Relaxed structures from a DFT study of F on S's site in free-standing monolayer 2H-WS2

They can include metastable forms and reference structures, such as a clean host or a free molecule. Learned potentials proposed many of the starting structures, and made any amorphous part.

A slab (FS71W36, charge +2, net moment 1 μB), relaxed in r2SCAN+rVV10:
108
Lattice="19.0199 0 0 -9.5099 16.4717 0 0 0 19" pbc="T T F"
S 0 1.83 7.906
S 3.173 1.852 7.924
S 15.848 1.852 7.923
S -1.606 4.566 7.924
S 1.607 4.566 7.924
S -7.942 15.542 7.925
S 7.944 15.542 7.924
S 4.763 15.56 7.949
S 6.338 1.837 7.961
S 9.51 1.835 7.967
S 12.682 1.837 7.96
S 4.76 4.578 7.962
S 7.926 4.578 7.97
S 11.094 4.578 7.97
S 14.26 4.578 7.961
S -3.175 7.315 7.96
S 0 7.312 7.95
S 3.175 7.315 7.961
S 6.343 7.319 7.97
S 9.51 7.32 7.973
S 12.678 7.32 7.97
S -4.759 10.063 7.968
S -1.587 10.061 7.961
S 1.588 10.061 7.961
S 4.76 10.063 7.967
S 7.927 10.064 7.97
S 11.093 10.064 7.97
S -6.347 12.809 7.961
S -3.175 12.811 7.962
S 0 12.811 7.962
S 3.175 12.811 7.961
S 6.348 12.809 7.96
S 9.51 12.805 7.962
S -4.762 15.56 7.951
S -1.587 15.56 7.962
S 1.588 15.56 7.961
W 0.001 0.003 9.457
W 3.142 0.016 9.492
W 6.331 0.005 9.518
W 9.511 0.002 9.523
W 12.69 0.006 9.516
W 15.878 0.016 9.491
W -1.582 2.743 9.456
W 1.582 2.743 9.457
W 4.745 2.746 9.52
W 7.921 2.747 9.528
W 11.099 2.747 9.527
W 14.276 2.746 9.519
W -3.165 5.48 9.519
W 0.001 5.457 9.491
W 3.166 5.481 9.52
W 6.34 5.49 9.531
W 9.511 5.49 9.533
W 12.68 5.49 9.53
W -1.585 8.224 9.517
W 1.585 8.224 9.517
W 4.755 8.231 9.528
W 7.925 8.236 9.533
W 11.095 8.235 9.533
W 14.266 8.231 9.528
W -3.172 10.979 9.523
W 0.001 10.976 9.52
W 3.172 10.98 9.523
W 6.344 10.983 9.528
W 9.51 10.981 9.531
W 12.676 10.983 9.528
W -7.931 13.734 9.52
W -4.764 13.731 9.518
W -1.589 13.728 9.521
W 1.589 13.728 9.52
W 4.765 13.731 9.516
W 7.931 13.735 9.519
F 0 1.83 10.699
S 3.12 1.835 11.057
S 6.328 1.829 11.083
S 9.51 1.829 11.086
S 12.694 1.829 11.082
S 15.9 1.835 11.056
S -1.564 4.529 11.056
S 1.565 4.529 11.056
S 4.747 4.57 11.086
S 7.923 4.573 11.093
S 11.098 4.573 11.092
S 14.273 4.57 11.085
S -3.163 7.309 11.083
S 0 7.287 11.066
S 3.163 7.309 11.083
S 6.337 7.319 11.093
S 9.51 7.32 11.094
S 12.683 7.319 11.092
S -4.754 10.066 11.087
S -1.583 10.057 11.079
S 1.584 10.057 11.079
S 4.755 10.066 11.086
S 7.925 10.069 11.093
S 11.095 10.069 11.093
S -6.346 12.822 11.084
S -3.177 12.816 11.08
S 0 12.811 11.078
S 3.177 12.816 11.079
S 6.346 12.822 11.082
S 9.51 12.82 11.086
S -7.954 15.597 11.057
S -4.783 15.572 11.067
S -1.592 15.56 11.079
S 1.594 15.559 11.079
S 4.783 15.573 11.065
S 7.955 15.597 11.056

A slab (FS71W36, charge +1), relaxed in r2SCAN+rVV10:
108
Lattice="19.0199 0 0 -9.5099 16.4717 0 0 0 19" pbc="T T F"
S 0.002 1.83 7.91
S 3.175 1.852 7.926
S 15.849 1.853 7.925
S -1.605 4.567 7.925
S 1.606 4.567 7.926
S 0 7.313 7.949
S -7.941 15.542 7.927
S 7.944 15.543 7.925
S 4.762 15.56 7.949
S 6.339 1.835 7.959
S 9.51 1.833 7.962
S 12.682 1.836 7.957
S 4.76 4.578 7.96
S 7.926 4.576 7.963
S 11.095 4.576 7.962
S 14.261 4.578 7.959
S -3.174 7.316 7.957
S 3.174 7.316 7.957
S 6.342 7.32 7.963
S 9.51 7.32 7.964
S 12.678 7.32 7.962
S -4.758 10.064 7.962
S -1.587 10.063 7.957
S 1.586 10.063 7.957
S 4.758 10.064 7.961
S 7.926 10.064 7.962
S 11.094 10.065 7.963
S -6.345 12.809 7.958
S -3.173 12.811 7.958
S 0 12.811 7.958
S 3.173 12.811 7.957
S 6.346 12.81 7.957
S 9.511 12.805 7.959
S -4.76 15.559 7.95
S -1.587 15.559 7.958
S 1.587 15.559 7.957
W 0.002 0.003 9.46
W 3.145 0.015 9.494
W 6.333 0.004 9.518
W 9.51 0.001 9.522
W 12.688 0.004 9.516
W 15.877 0.015 9.493
W -1.581 2.744 9.46
W 1.584 2.744 9.46
W 4.747 2.746 9.52
W 7.923 2.746 9.525
W 11.098 2.746 9.524
W 14.275 2.745 9.519
W -3.166 5.483 9.519
W 0 5.46 9.493
W 3.166 5.483 9.519
W 6.34 5.49 9.527
W 9.51 5.49 9.527
W 12.68 5.49 9.526
W -1.585 8.227 9.516
W 1.585 8.227 9.516
W 4.755 8.232 9.524
W 7.925 8.236 9.527
W 11.095 8.235 9.527
W 14.265 8.232 9.524
W -3.171 10.98 9.522
W 0 10.977 9.52
W 3.171 10.98 9.521
W 6.343 10.983 9.524
W 9.51 10.98 9.526
W 12.677 10.982 9.525
W -7.929 13.733 9.52
W -4.763 13.73 9.518
W -1.588 13.727 9.52
W 1.588 13.727 9.519
W 4.763 13.73 9.516
W 7.931 13.734 9.519
F 0.004 1.831 10.705
S 3.124 1.836 11.059
S 6.33 1.829 11.084
S 9.511 1.829 11.086
S 12.691 1.829 11.082
S 15.899 1.835 11.058
S -1.566 4.532 11.058
S 1.566 4.532 11.058
S 4.75 4.573 11.086
S 7.924 4.574 11.09
S 11.097 4.574 11.09
S 14.271 4.572 11.085
S -3.165 7.312 11.083
S 0 7.292 11.068
S 3.164 7.312 11.083
S 6.338 7.32 11.09
S 9.51 7.32 11.09
S 12.682 7.32 11.09
S -4.754 10.065 11.086
S -1.584 10.058 11.081
S 1.584 10.059 11.081
S 4.755 10.066 11.086
S 7.924 10.067 11.09
S 11.095 10.067 11.09
S -6.345 12.82 11.084
S -3.175 12.815 11.082
S 0 12.811 11.081
S 3.176 12.816 11.081
S 6.345 12.82 11.082
S 9.51 12.817 11.086
S -7.952 15.595 11.059
S -4.779 15.57 11.07
S -1.591 15.558 11.082
S 1.592 15.558 11.081
S 4.781 15.571 11.067
S 7.955 15.595 11.058

A slab (FS71W36, net moment 1 μB), relaxed in r2SCAN+rVV10:
108
Lattice="19.0199 0 0 -9.5099 16.4717 0 0 0 19" pbc="T T F"
S 3.227 1.814 7.881
S 1.6 4.632 7.881
S 4.774 4.586 7.945
S 0.005 1.832 7.966
S 6.362 1.827 7.953
S 9.518 1.83 7.974
S 12.682 1.833 7.976
S 15.852 1.845 7.966
S -1.605 4.541 7.972
S 7.939 4.579 7.97
S 11.103 4.578 7.985
S 14.267 4.577 7.99
S -3.173 7.307 7.993
S -0.009 7.319 7.968
S 3.179 7.341 7.953
S 6.35 7.33 7.97
S 9.518 7.325 7.986
S 12.683 7.321 7.994
S -4.759 10.063 7.995
S -1.592 10.061 7.984
S 1.581 10.068 7.971
S 4.759 10.072 7.974
S 7.932 10.07 7.985
S 11.097 10.068 7.994
S -6.353 12.815 7.993
S -3.177 12.807 7.984
S -0.005 12.808 7.977
S 3.169 12.81 7.972
S 6.343 12.811 7.976
S 9.513 12.812 7.991
S -4.761 15.548 7.968
S 7.939 15.55 7.966
S -7.964 15.555 7.973
S -1.585 15.551 7.971
S 1.584 15.555 7.972
S 4.755 15.556 7.968
W 1.66 2.787 9.37
W 3.15 0.018 9.506
W 6.338 0.004 9.525
W 9.509 -0.001 9.535
W 12.681 -0.001 9.534
W 15.856 0.003 9.525
W 18.995 0.016 9.527
W 4.763 2.742 9.495
W 7.928 2.745 9.531
W 11.097 2.744 9.542
W 14.265 2.741 9.544
W 17.437 2.715 9.527
W 0.006 5.463 9.506
W 3.172 5.498 9.494
W 6.346 5.493 9.523
W 9.514 5.491 9.544
W -1.584 8.227 9.544
W 1.588 8.23 9.525
W 4.757 8.237 9.53
W 7.927 8.238 9.544
W -0.002 10.977 9.539
W 3.169 10.98 9.535
W 6.34 10.983 9.542
W -4.761 13.731 9.544
W -1.589 13.726 9.54
W 1.584 13.725 9.536
W 4.755 13.726 9.534
W 7.922 13.728 9.544
W -3.16 5.472 9.556
W 12.683 5.488 9.554
W -4.752 8.23 9.557
W 11.098 8.237 9.555
W -6.343 10.986 9.558
W -3.171 10.98 9.551
W 9.51 10.984 9.554
W -7.935 13.743 9.556
F -0.291 1.662 10.871
S 3.116 1.858 11.034
S 1.582 4.514 11.033
S 6.327 1.836 11.083
S 9.506 1.828 11.099
S 12.679 1.823 11.103
S 15.858 1.823 11.096
S -1.546 4.53 11.094
S 4.747 4.571 11.063
S 7.92 4.574 11.096
S 11.094 4.571 11.11
S 14.27 4.565 11.115
S -3.159 7.308 11.114
S 0.011 7.291 11.082
S 3.168 7.305 11.083
S 6.336 7.316 11.096
S 9.508 7.319 11.111
S 12.682 7.317 11.119
S -4.753 10.066 11.117
S -1.58 10.059 11.107
S 1.586 10.056 11.095
S 4.752 10.063 11.099
S 7.92 10.066 11.11
S 11.094 10.068 11.119
S -6.345 12.827 11.114
S -3.173 12.818 11.108
S -0.001 12.81 11.1
S 3.169 12.811 11.097
S 6.334 12.813 11.103
S 9.504 12.82 11.115
S -7.944 15.612 11.094
S -4.775 15.58 11.083
S -1.593 15.561 11.096
S 1.585 15.555 11.097
S 4.761 15.56 11.092
S 7.923 15.566 11.096

A slab (FS71W36, net moment 1 μB), relaxed in r2SCAN+rVV10:
108
Lattice="19.0199 0 0 -9.5099 16.4717 0 0 0 19" pbc="T T F"
S 12.655 1.829 7.95
S 15.792 1.815 7.877
S -1.6 4.633 7.878
S 14.244 4.588 7.942
S -0.004 1.834 7.965
S 3.168 1.847 7.966
S 6.336 1.835 7.978
S 9.5 1.832 7.973
S 1.605 4.543 7.973
S 4.752 4.579 7.993
S 7.915 4.58 7.987
S 11.078 4.581 7.969
S -3.18 7.343 7.951
S 0.009 7.32 7.968
S 3.172 7.309 7.996
S 6.335 7.322 7.998
S 9.499 7.327 7.988
S 12.667 7.332 7.969
S -4.761 10.074 7.973
S -1.583 10.07 7.971
S 1.591 10.062 7.985
S 4.758 10.064 7.998
S 7.921 10.069 7.997
S 11.086 10.072 7.985
S -6.345 12.812 7.976
S -3.171 12.812 7.972
S 0.003 12.809 7.977
S 3.175 12.807 7.984
S 6.351 12.815 7.993
S 9.506 12.812 7.991
S 4.759 15.549 7.965
S -7.94 15.551 7.965
S -4.757 15.558 7.968
S -1.586 15.557 7.972
S 1.582 15.553 7.97
S 7.963 15.556 7.97
W 17.359 2.788 9.367
W 0.023 0.017 9.525
W 3.162 0.005 9.525
W 6.338 0.001 9.535
W 9.509 0 9.534
W 12.681 0.006 9.522
W 15.869 0.019 9.503
W 1.583 2.717 9.527
W 4.753 2.742 9.546
W 7.921 2.745 9.543
W 11.091 2.747 9.529
W 14.255 2.744 9.491
W -3.173 5.499 9.491
W -0.007 5.464 9.505
W 9.505 5.492 9.545
W 12.672 5.495 9.521
W -1.59 8.232 9.524
W 1.582 8.229 9.545
W 11.091 8.24 9.544
W 14.261 8.239 9.529
W -6.342 10.984 9.542
W -3.17 10.981 9.534
W 0 10.979 9.54
W -7.923 13.729 9.544
W -4.757 13.728 9.534
W -1.586 13.727 9.535
W 1.587 13.728 9.539
W 4.76 13.732 9.543
W 3.159 5.474 9.558
W 6.335 5.49 9.558
W 4.75 8.232 9.561
W 7.921 8.238 9.559
W 3.169 10.981 9.552
W 6.341 10.987 9.559
W 9.508 10.986 9.556
W 7.934 13.745 9.555
F 0.288 1.663 10.869
S 15.902 1.859 11.03
S -1.585 4.515 11.031
S 3.159 1.823 11.097
S 6.34 1.824 11.105
S 9.513 1.829 11.098
S 12.693 1.837 11.08
S 1.544 4.531 11.095
S 4.748 4.566 11.118
S 7.926 4.572 11.112
S 11.1 4.575 11.095
S 14.271 4.571 11.06
S -3.17 7.306 11.081
S -0.014 7.291 11.082
S 3.156 7.309 11.117
S 6.337 7.319 11.123
S 9.512 7.32 11.112
S 12.683 7.317 11.095
S -4.753 10.064 11.098
S -1.588 10.057 11.095
S 1.578 10.061 11.108
S 4.751 10.069 11.12
S 7.925 10.071 11.122
S 11.098 10.068 11.111
S -6.336 12.815 11.103
S -3.171 12.812 11.097
S -0.001 12.812 11.1
S 3.171 12.821 11.107
S 6.343 12.83 11.114
S 9.514 12.822 11.115
S -7.926 15.569 11.095
S -4.763 15.561 11.093
S -1.586 15.557 11.097
S 1.592 15.563 11.094
S 4.774 15.582 11.08
S 7.942 15.614 11.092

A slab (FS71W36, charge +1), relaxed in HSE06:
108
Lattice="18.9535 0 0 -9.4768 16.4142 0 0 0 19" pbc="T T F"
S 0 1.824 7.907
S 3.163 1.847 7.924
S 15.79 1.847 7.925
S -1.602 4.552 7.925
S 1.602 4.552 7.924
S 0 7.289 7.949
S -7.915 15.487 7.924
S -4.743 15.505 7.948
S 4.744 15.505 7.95
S 7.915 15.486 7.925
S 6.319 1.83 7.959
S 9.477 1.828 7.966
S 12.635 1.83 7.96
S 4.746 4.564 7.96
S 7.9 4.563 7.971
S 11.054 4.563 7.971
S 14.208 4.564 7.961
S -3.165 7.293 7.96
S 3.165 7.293 7.959
S 6.322 7.296 7.971
S 9.477 7.295 7.976
S 12.632 7.295 7.971
S -4.742 10.028 7.966
S -1.581 10.028 7.959
S 1.582 10.029 7.959
S 4.742 10.029 7.967
S 7.899 10.027 7.971
S 11.054 10.027 7.971
S -6.323 12.762 7.959
S -3.162 12.765 7.959
S 0 12.766 7.96
S 3.162 12.766 7.96
S 6.323 12.762 7.96
S 9.477 12.758 7.961
S -1.58 15.505 7.959
S 1.581 15.505 7.959
W 0 0.001 9.454
W 3.133 0.015 9.486
W 6.311 0.004 9.512
W 9.477 0.001 9.519
W 12.643 0.005 9.513
W 15.821 0.015 9.488
W -1.578 2.735 9.455
W 1.578 2.735 9.454
W 4.731 2.736 9.514
W 7.895 2.737 9.525
W 11.059 2.737 9.526
W 14.223 2.736 9.515
W 0 5.441 9.487
W -3.156 5.464 9.515
W 3.156 5.464 9.514
W 6.318 5.471 9.528
W 9.477 5.471 9.533
W 12.635 5.472 9.529
W -4.738 8.204 9.526
W -1.58 8.198 9.513
W 1.58 8.198 9.513
W 4.738 8.204 9.525
W 7.897 8.207 9.533
W 11.056 8.207 9.533
W -6.32 10.944 9.525
W -3.16 10.942 9.519
W 0 10.939 9.517
W 3.16 10.942 9.52
W 6.321 10.944 9.526
W 9.477 10.942 9.528
W -7.901 13.685 9.514
W -4.746 13.682 9.512
W -1.582 13.68 9.516
W 1.582 13.68 9.517
W 4.746 13.682 9.513
W 7.902 13.685 9.515
F 0 1.823 10.693
S 3.116 1.829 11.047
S 15.839 1.829 11.048
S -1.562 4.519 11.048
S 1.562 4.519 11.047
S -7.923 15.537 11.047
S 7.924 15.538 11.048
S 6.307 1.822 11.075
S 9.477 1.822 11.081
S 12.647 1.822 11.076
S 4.731 4.555 11.078
S 7.895 4.556 11.089
S 11.059 4.557 11.089
S 14.223 4.555 11.079
S -3.152 7.286 11.077
S 0 7.266 11.059
S 3.152 7.286 11.076
S 6.314 7.294 11.089
S 9.477 7.295 11.093
S 12.639 7.294 11.089
S -4.737 10.032 11.082
S -1.578 10.024 11.074
S 1.578 10.024 11.074
S 4.737 10.032 11.082
S 7.897 10.034 11.089
S 11.057 10.035 11.089
S -6.322 12.777 11.075
S -3.164 12.772 11.073
S 0 12.766 11.073
S 3.164 12.771 11.074
S 6.322 12.777 11.076
S 9.477 12.775 11.078
S -4.764 15.517 11.058
S -1.587 15.504 11.073
S 1.586 15.504 11.074
S 4.764 15.517 11.059

A slab (FS71W36, net moment 1 μB), relaxed in HSE06:
108
Lattice="18.9535 0 0 -9.4768 16.4142 0 0 0 19" pbc="T T F"
S 3.218 1.803 7.882
S 1.591 4.621 7.882
S 4.758 4.571 7.944
S 0.001 1.824 7.975
S 6.342 1.819 7.954
S 9.486 1.823 7.977
S 12.638 1.826 7.982
S 15.797 1.84 7.976
S -1.602 4.524 7.981
S 7.913 4.564 7.971
S 11.065 4.563 7.99
S 14.217 4.561 7.998
S -3.163 7.283 8.001
S -0.012 7.294 7.974
S 3.167 7.318 7.953
S 6.329 7.306 7.971
S 9.487 7.301 7.991
S 12.639 7.296 8.002
S -4.743 10.028 8.004
S -1.588 10.027 7.991
S 1.575 10.034 7.975
S 4.743 10.039 7.977
S 7.905 10.036 7.99
S 11.059 10.033 8.002
S -6.33 12.769 8.001
S -3.166 12.761 7.991
S -0.005 12.763 7.983
S 3.157 12.767 7.978
S 6.321 12.767 7.982
S 9.48 12.767 7.998
S -7.939 15.5 7.981
S -4.745 15.492 7.974
S -1.579 15.496 7.976
S 1.579 15.501 7.978
S 4.739 15.502 7.974
S 7.912 15.496 7.976
W 1.658 2.78 9.366
W 3.139 0.015 9.508
W 6.316 0.004 9.523
W 9.476 -0.001 9.534
W 12.636 -0.001 9.536
W 15.8 0.003 9.529
W 18.928 0.014 9.535
W 4.748 2.733 9.489
W 7.901 2.736 9.527
W 11.058 2.735 9.542
W 14.214 2.732 9.547
W 17.374 2.706 9.535
W 0.003 5.446 9.508
W 3.162 5.481 9.489
W 6.324 5.475 9.518
W 9.481 5.472 9.543
W -1.579 8.2 9.546
W 1.582 8.203 9.523
W 4.741 8.21 9.527
W 7.9 8.21 9.543
W -0.002 10.939 9.541
W 3.158 10.942 9.534
W 6.318 10.945 9.542
W -4.745 13.682 9.546
W -1.583 13.678 9.541
W 1.578 13.677 9.536
W 4.738 13.679 9.536
W 7.894 13.679 9.547
W -3.151 5.455 9.559
W 12.639 5.47 9.557
W -4.736 8.202 9.561
W 11.059 8.208 9.558
W -6.321 10.947 9.561
W -3.16 10.942 9.554
W 9.477 10.946 9.557
W -7.908 13.694 9.559
F -0.302 1.649 10.874
S 3.111 1.855 11.026
S 1.582 4.502 11.025
S 6.305 1.831 11.074
S 9.472 1.822 11.093
S 12.633 1.817 11.1
S 15.797 1.816 11.095
S -1.543 4.52 11.093
S 4.731 4.555 11.053
S 7.89 4.558 11.088
S 11.053 4.555 11.106
S 14.218 4.55 11.114
S -3.148 7.284 11.113
S 0.012 7.267 11.079
S 3.159 7.28 11.074
S 6.313 7.29 11.088
S 9.473 7.293 11.106
S 12.637 7.292 11.118
S -4.737 10.032 11.117
S -1.574 10.025 11.105
S 1.581 10.02 11.09
S 4.735 10.027 11.092
S 7.892 10.03 11.106
S 11.054 10.033 11.118
S -6.322 12.782 11.113
S -3.161 12.774 11.105
S -0.001 12.766 11.097
S 3.158 12.765 11.093
S 6.31 12.767 11.1
S 9.47 12.774 11.114
S -4.757 15.527 11.079
S -1.588 15.509 11.09
S 1.578 15.501 11.093
S 4.742 15.504 11.09
S 7.892 15.508 11.095
S -7.913 15.553 11.093

A slab (FS71W36, charge -1), relaxed in r2SCAN+rVV10:
108
Lattice="19.0199 0 0 -9.5099 16.4717 0 0 0 19" pbc="T T F"
S -0.016 1.821 7.89
S 3.214 1.817 7.87
S 6.359 1.827 7.947
S 1.596 4.619 7.87
S 4.775 4.586 7.936
S 3.177 7.338 7.947
S 9.518 1.83 7.975
S 12.686 1.831 7.981
S 15.882 1.85 8.001
S -1.598 4.517 7.993
S 7.941 4.579 7.971
S 11.107 4.579 7.993
S 14.274 4.575 8.002
S -3.17 7.295 8.006
S -0.011 7.321 7.96
S 6.352 7.332 7.971
S 9.522 7.327 7.994
S 12.687 7.32 8.006
S -4.761 10.062 8.005
S -1.595 10.06 7.988
S 1.581 10.07 7.97
S 4.76 10.072 7.975
S 7.934 10.075 7.993
S 11.098 10.072 8.007
S -6.362 12.824 8.006
S -3.18 12.805 7.989
S -0.006 12.808 7.978
S 3.17 12.812 7.976
S 6.344 12.815 7.982
S 9.515 12.819 8.002
S -4.76 15.546 7.961
S -7.981 15.574 7.993
S -1.584 15.55 7.97
S 1.586 15.555 7.976
S 4.76 15.559 7.974
S 7.959 15.574 8.002
W 1.594 2.749 9.333
W 3.159 0.029 9.495
W 6.335 0.004 9.52
W 9.508 -0.002 9.535
W 15.851 0 9.543
W 4.754 2.744 9.481
W 7.924 2.744 9.529
W 11.098 2.74 9.546
W 0.02 5.466 9.495
W 3.169 5.489 9.481
W 6.344 5.492 9.519
W 9.514 5.49 9.548
W -1.579 8.224 9.547
W 1.587 8.229 9.519
W 4.753 8.235 9.529
W 7.927 8.239 9.548
W -0.002 10.977 9.54
W 3.168 10.979 9.535
W 6.337 10.985 9.547
W -4.762 13.737 9.548
W -1.589 13.726 9.54
W 1.582 13.724 9.537
W 4.754 13.729 9.54
W 3.172 16.469 9.54
W -0.011 0.107 9.561
W -1.498 2.681 9.561
W 14.261 2.744 9.552
W 12.689 5.486 9.564
W 15.862 5.459 9.57
W -4.748 8.229 9.568
W 11.099 8.238 9.565
W -6.342 10.99 9.568
W -3.171 10.98 9.557
W 9.511 10.99 9.565
W 7.922 13.722 9.553
W 11.075 13.752 9.571
S 3.08 1.866 11.012
S 1.572 4.478 11.012
F -0.444 1.574 11.116
S 6.313 1.837 11.076
S 9.501 1.827 11.099
S 12.677 1.82 11.111
S 15.862 1.826 11.097
S -1.514 4.522 11.105
S 4.739 4.566 11.053
S 7.915 4.572 11.094
S 11.093 4.568 11.115
S 14.273 4.56 11.129
S -3.15 7.301 11.121
S 0.018 7.285 11.079
S 3.163 7.294 11.076
S 6.332 7.313 11.094
S 9.506 7.318 11.116
S 12.685 7.317 11.128
S -4.751 10.068 11.126
S -1.577 10.058 11.11
S 1.586 10.052 11.093
S 4.748 10.059 11.099
S 7.918 10.067 11.115
S 11.094 10.071 11.129
S -6.346 12.838 11.121
S -3.173 12.821 11.11
S -0.002 12.81 11.101
S 3.167 12.809 11.098
S 6.33 12.813 11.111
S 9.502 12.825 11.13
S -7.935 15.645 11.106
S -4.776 15.589 11.08
S -1.596 15.564 11.093
S 1.581 15.554 11.098
S 4.756 15.557 11.104
S 7.928 15.569 11.097

A slab (FS71W36, charge -1, net moment 2 μB), relaxed in r2SCAN+rVV10:
108
Lattice="19.0199 0 0 -9.5099 16.4717 0 0 0 19" pbc="T T F"
S 0.024 1.843 7.892
S 3.222 1.816 7.876
S 1.599 4.626 7.876
S 4.773 4.585 7.944
S 6.36 1.827 7.954
S 9.518 1.83 7.979
S 12.687 1.833 7.98
S 15.853 1.842 7.966
S -1.612 4.514 7.983
S 7.938 4.579 7.975
S 11.102 4.579 7.991
S 14.265 4.579 7.994
S -3.173 7.312 7.988
S -0.013 7.313 7.966
S 3.177 7.338 7.955
S 6.349 7.329 7.975
S 9.518 7.325 7.994
S 12.683 7.323 8.002
S -4.759 10.063 8
S -1.593 10.061 7.987
S 1.579 10.066 7.974
S 4.76 10.072 7.979
S 7.932 10.07 7.991
S 11.099 10.068 8.002
S -6.349 12.812 7.989
S -3.178 12.806 7.987
S -0.006 12.807 7.98
S 3.167 12.808 7.976
S 6.346 12.815 7.981
S 9.514 12.809 7.994
S -4.767 15.548 7.966
S -7.991 15.563 7.983
S -1.587 15.551 7.974
S 1.581 15.554 7.976
S 4.75 15.553 7.967
S 7.938 15.553 7.966
W 1.64 2.776 9.362
W 3.144 0.024 9.499
W 6.331 0.004 9.525
W 12.68 -0.002 9.537
W 15.85 0 9.523
W 18.961 0.092 9.515
W 17.485 2.646 9.514
W 4.757 2.742 9.493
W 7.925 2.745 9.533
W 11.101 2.742 9.546
W 14.269 2.747 9.546
W 0.008 5.455 9.499
W 3.169 5.493 9.493
W 6.343 5.492 9.526
W 9.511 5.49 9.55
W -1.586 8.224 9.544
W 1.584 8.226 9.525
W 4.755 8.235 9.533
W 7.926 8.236 9.55
W -0.003 10.977 9.542
W 3.167 10.978 9.538
W 6.34 10.988 9.546
W -4.765 13.73 9.544
W -1.589 13.724 9.542
W 1.581 13.724 9.539
W 4.754 13.727 9.537
W 7.929 13.729 9.546
W -0.004 16.47 9.538
W 12.684 5.489 9.559
W 15.85 5.486 9.552
W -4.746 8.231 9.563
W 11.098 8.237 9.563
W -6.339 10.991 9.563
W -3.171 10.98 9.554
W 9.511 10.985 9.56
W 11.091 13.728 9.552
F -0.244 1.686 11.001
S 3.107 1.856 11.03
S 1.576 4.507 11.029
S 6.32 1.834 11.082
S 9.505 1.827 11.1
S 12.687 1.822 11.105
S 15.863 1.811 11.104
S -1.548 4.494 11.071
S 4.742 4.567 11.064
S 7.915 4.571 11.099
S 11.094 4.57 11.114
S 14.275 4.568 11.116
S -3.154 7.309 11.122
S 0.008 7.279 11.079
S 3.164 7.3 11.082
S 6.332 7.314 11.099
S 9.506 7.318 11.116
S 12.684 7.319 11.124
S -4.751 10.068 11.123
S -1.58 10.056 11.109
S 1.583 10.051 11.097
S 4.751 10.063 11.101
S 7.92 10.067 11.115
S 11.096 10.07 11.124
S -6.342 12.83 11.122
S -3.176 12.82 11.109
S -0.002 12.809 11.103
S 3.168 12.809 11.099
S 6.337 12.821 11.106
S 9.509 12.823 11.116
S -7.976 15.629 11.072
S -4.786 15.583 11.079
S -1.598 15.561 11.097
S 1.582 15.555 11.099
S 4.761 15.559 11.095
S 7.916 15.577 11.104

A slab (FS71W36, charge -1), relaxed in HSE06:
108
Lattice="18.9535 0 0 -9.4768 16.4142 0 0 0 19" pbc="T T F"
S -0.021 1.812 7.917
S 3.211 1.806 7.87
S 6.341 1.82 7.947
S 1.59 4.612 7.87
S 4.761 4.573 7.936
S 3.167 7.317 7.948
S 9.487 1.824 7.979
S 12.641 1.825 7.989
S 15.822 1.842 8.011
S -1.595 4.499 8.004
S 7.917 4.565 7.973
S 11.071 4.564 8
S 14.225 4.56 8.012
S -3.159 7.27 8.016
S -0.012 7.298 7.965
S 6.333 7.309 7.973
S 9.491 7.303 8
S 12.644 7.296 8.016
S -4.745 10.027 8.016
S -1.59 10.025 7.996
S 1.575 10.037 7.974
S 4.744 10.039 7.979
S 7.909 10.041 8
S 11.061 10.037 8.016
S -6.34 12.779 8.016
S -3.169 12.76 7.996
S -0.006 12.763 7.984
S 3.159 12.768 7.981
S 6.322 12.771 7.989
S 9.482 12.775 8.011
S -7.957 15.519 8.004
S -4.742 15.49 7.965
S -1.577 15.495 7.974
S 1.581 15.501 7.981
S 4.743 15.505 7.983
S 7.927 15.518 8.011
W 1.601 2.748 9.327
W 3.152 0.029 9.494
W 6.315 0.004 9.517
W 9.475 -0.001 9.535
W 15.793 -0.001 9.549
W 4.742 2.736 9.475
W 7.898 2.735 9.526
W 11.058 2.732 9.548
W 0.022 5.45 9.495
W 3.161 5.474 9.475
W 6.324 5.475 9.516
W 9.482 5.472 9.549
W 1.582 8.202 9.518
W 4.738 8.207 9.526
W 7.901 8.211 9.549
W -0.002 10.939 9.542
W 3.157 10.941 9.535
W 6.316 10.946 9.548
W -1.583 13.679 9.542
W 1.576 13.676 9.538
W 4.736 13.68 9.542
W 3.159 16.411 9.542
W -0.02 0.091 9.572
W -1.512 2.672 9.572
W 14.21 2.734 9.557
W 15.808 5.441 9.576
W 12.644 5.468 9.569
W -4.731 8.201 9.574
W -1.573 8.196 9.55
W 11.061 8.21 9.57
W -3.16 10.942 9.561
W -6.32 10.952 9.574
W 9.478 10.952 9.569
W -4.744 13.689 9.55
W 7.894 13.674 9.557
W 11.037 13.705 9.576
S 3.077 1.865 11.003
S 1.575 4.467 11.003
S 4.725 4.551 11.043
F -0.46 1.56 11.1
S 6.292 1.832 11.068
S 9.466 1.821 11.094
S 12.629 1.814 11.109
S 15.795 1.817 11.101
S -1.506 4.513 11.104
S 14.223 4.545 11.13
S 7.886 4.556 11.088
S 11.053 4.552 11.113
S -3.138 7.278 11.121
S 0.021 7.261 11.075
S 3.154 7.268 11.068
S 6.309 7.287 11.088
S 9.472 7.292 11.114
S 12.64 7.292 11.129
S -4.733 10.034 11.126
S -1.57 10.023 11.108
S 1.581 10.016 11.088
S 4.731 10.022 11.094
S 7.889 10.031 11.113
S 11.056 10.036 11.129
S -6.322 12.794 11.121
S -3.161 12.778 11.108
S -0.002 12.765 11.098
S 3.154 12.763 11.095
S 6.306 12.766 11.109
S 9.468 12.78 11.13
S -4.757 15.538 11.075
S -1.591 15.511 11.088
S 1.574 15.5 11.095
S 4.735 15.5 11.104
S 7.892 15.506 11.101
S -7.901 15.589 11.104
